Relaxed structures: GaN/In0.1875Al0.125Ga0.6875N on GaN(0001)

Each layer is strained to the substrate's lattice, and an alloy is one quasirandom cell.

A superlattice of the two layers (Al4Ga39In5N48), relaxed in r2SCAN:
96
Lattice="6.364 0 0 -3.182 5.5114 0 0 0 31.4751" pbc="T T T"
N 4.776 0.91 0.561
N 3.169 3.647 0.584
N 0.006 3.647 0.652
N 1.587 0.906 0.826
Ga -0.028 1.823 1.331
Ga 3.206 1.831 1.311
Ga -1.603 4.548 1.301
Ga 1.597 4.586 1.265
N 1.592 4.585 3.227
N -0.017 1.826 3.27
N 3.195 1.829 3.257
N -1.596 4.565 3.252
Ga 1.59 0.902 3.87
Ga 4.769 0.901 3.907
Ga 0.001 3.666 3.891
Ga 3.176 3.663 3.896
N 1.589 0.91 5.828
N 0 3.669 5.84
N 3.176 3.668 5.843
N 4.769 0.907 5.851
Ga 0.001 1.83 6.477
Ga 3.175 1.829 6.48
Ga -1.593 4.588 6.477
Ga 1.588 4.584 6.49
N 0 1.837 8.428
N 3.177 1.836 8.43
N -1.593 4.592 8.428
N 1.588 4.59 8.437
Ga 1.588 0.916 9.073
Ga 4.771 0.92 9.065
Ga -0.005 3.673 9.074
Ga 3.182 3.674 9.073
N 1.589 0.921 11.024
N 4.772 0.926 11.011
N -0.005 3.679 11.024
N 3.184 3.68 11.024
Ga 1.59 4.603 11.649
Ga -0.004 1.84 11.662
Ga 3.183 1.84 11.658
Ga -1.592 4.599 11.678
N -0.006 1.841 13.61
N 3.188 1.841 13.604
N -1.591 4.604 13.64
N 1.591 4.611 13.591
Ga 0.021 3.679 14.242
Ga 3.162 3.677 14.239
Ga 1.593 0.947 14.26
Ga 4.771 0.922 14.265
N 4.77 0.919 16.228
N 1.596 1.039 16.206
N 0.105 3.64 16.174
N 3.08 3.635 16.167
Ga -0.01 1.861 16.864
Ga 3.194 1.865 16.883
In -1.592 4.587 16.91
Ga 1.597 4.595 16.909
N -0.132 1.886 18.807
N 3.304 1.929 18.847
N 1.629 4.618 18.913
N -1.628 4.48 19.011
Al 4.771 0.943 19.491
In 1.584 0.967 19.577
Ga 0.005 3.665 19.556
Al 3.177 3.668 19.565
N 4.779 0.931 21.408
N 0.005 3.657 21.512
N 3.175 3.665 21.481
N 1.58 0.927 21.68
Ga 1.583 4.616 22.115
Ga -0.03 1.837 22.207
Ga 3.21 1.828 22.169
Ga -1.583 4.577 22.175
N 3.21 1.735 24.096
N -1.498 4.637 24.123
N 1.504 4.666 24.05
N -0.014 1.837 24.167
Ga 1.608 0.932 24.777
Ga 4.769 0.909 24.826
Ga 0.026 3.685 24.783
In 3.159 3.676 24.834
N 0.121 3.637 26.733
N 4.775 0.908 26.804
N 1.609 1.035 26.75
N 3.092 3.633 26.926
Ga 0.002 1.853 27.434
Ga 3.2 1.835 27.506
In -1.549 4.603 27.526
Ga 1.585 4.599 27.54
N -0.132 1.871 29.398
N 3.303 1.896 29.466
N 1.617 4.61 29.532
N -1.621 4.469 29.624
Al 4.772 0.927 30.113
Al 3.175 3.651 30.148
In 1.579 0.953 30.199
Ga 0.005 3.65 30.173

A superlattice of the two layers (Al4Ga40In4N48), relaxed in r2SCAN:
96
Lattice="6.364 0 0 -3.182 5.5114 0 0 0 31.4751" pbc="T T T"
N 3.195 1.83 0.64
N -1.596 4.565 0.633
N 1.592 4.585 0.61
N -0.017 1.827 0.653
Ga 1.591 0.903 1.256
Ga 4.77 0.901 1.294
Ga 0.001 3.667 1.279
Ga 3.177 3.664 1.283
N 1.588 0.91 3.219
N 4.768 0.907 3.242
N -0.001 3.669 3.233
N 3.175 3.667 3.236
Ga -0.001 1.829 3.872
Ga 3.175 1.828 3.876
Ga -1.595 4.587 3.873
Ga 1.586 4.584 3.886
N -0.004 1.833 5.828
N 3.176 1.832 5.83
N -1.596 4.589 5.828
N 1.586 4.588 5.837
Ga 1.585 0.914 6.475
Ga 4.768 0.916 6.474
Ga -0.007 3.669 6.475
Ga 3.179 3.669 6.475
N 1.584 0.917 8.429
N 4.767 0.92 8.429
N -0.008 3.672 8.429
N 3.178 3.673 8.429
Ga -0.005 1.836 9.077
Ga 3.174 1.835 9.073
Ga -1.597 4.593 9.077
Ga 1.585 4.592 9.065
N -0.003 1.839 11.033
N 3.174 1.838 11.028
N -1.596 4.598 11.033
N 1.585 4.595 11.015
Ga 1.588 0.922 11.687
Ga 4.766 0.916 11.665
Ga 0 3.68 11.669
Ga 3.171 3.678 11.663
N 4.765 0.913 13.613
N 0.006 3.687 13.622
N 3.169 3.682 13.613
N 1.591 0.924 13.656
Ga -0.023 1.851 14.256
Ga 3.197 1.855 14.274
Ga -1.599 4.578 14.26
Ga 1.592 4.6 14.296
N -0.133 1.875 16.187
N 3.302 1.915 16.223
N -1.632 4.468 16.198
N 1.626 4.617 16.279
In 1.584 0.925 16.9
Al 4.77 0.937 16.861
Ga -0.014 3.671 16.872
Al 3.19 3.671 16.878
N 4.781 0.933 18.768
N -0.004 3.67 18.837
N 3.191 3.678 18.806
N 1.583 0.927 19.009
Ga 1.587 4.615 19.449
Ga -0.026 1.846 19.54
Ga 3.21 1.836 19.503
Ga -1.58 4.585 19.531
N 3.209 1.742 21.437
N 1.506 4.665 21.392
N -0.01 1.843 21.507
N -1.496 4.641 21.477
Ga 1.61 0.939 22.128
Ga 0.03 3.687 22.134
Ga 4.77 0.912 22.164
In 3.161 3.68 22.187
N 1.611 1.039 24.105
N 0.122 3.64 24.088
N 4.777 0.911 24.152
N 3.094 3.636 24.283
Ga 0.003 1.856 24.791
Ga 3.203 1.838 24.864
In -1.547 4.607 24.886
Ga 1.587 4.604 24.897
N -0.13 1.873 26.761
N 3.304 1.898 26.829
N 1.619 4.613 26.895
N -1.62 4.473 26.988
Al 4.774 0.929 27.481
Ga 0.006 3.652 27.539
Al 3.177 3.654 27.514
In 1.58 0.956 27.57
N 4.777 0.912 29.41
N 3.17 3.648 29.432
N 0.007 3.648 29.501
N 1.588 0.908 29.676
Ga 1.598 4.587 30.117
Ga -0.027 1.825 30.186
Ga 3.208 1.833 30.165
Ga -1.602 4.549 30.153
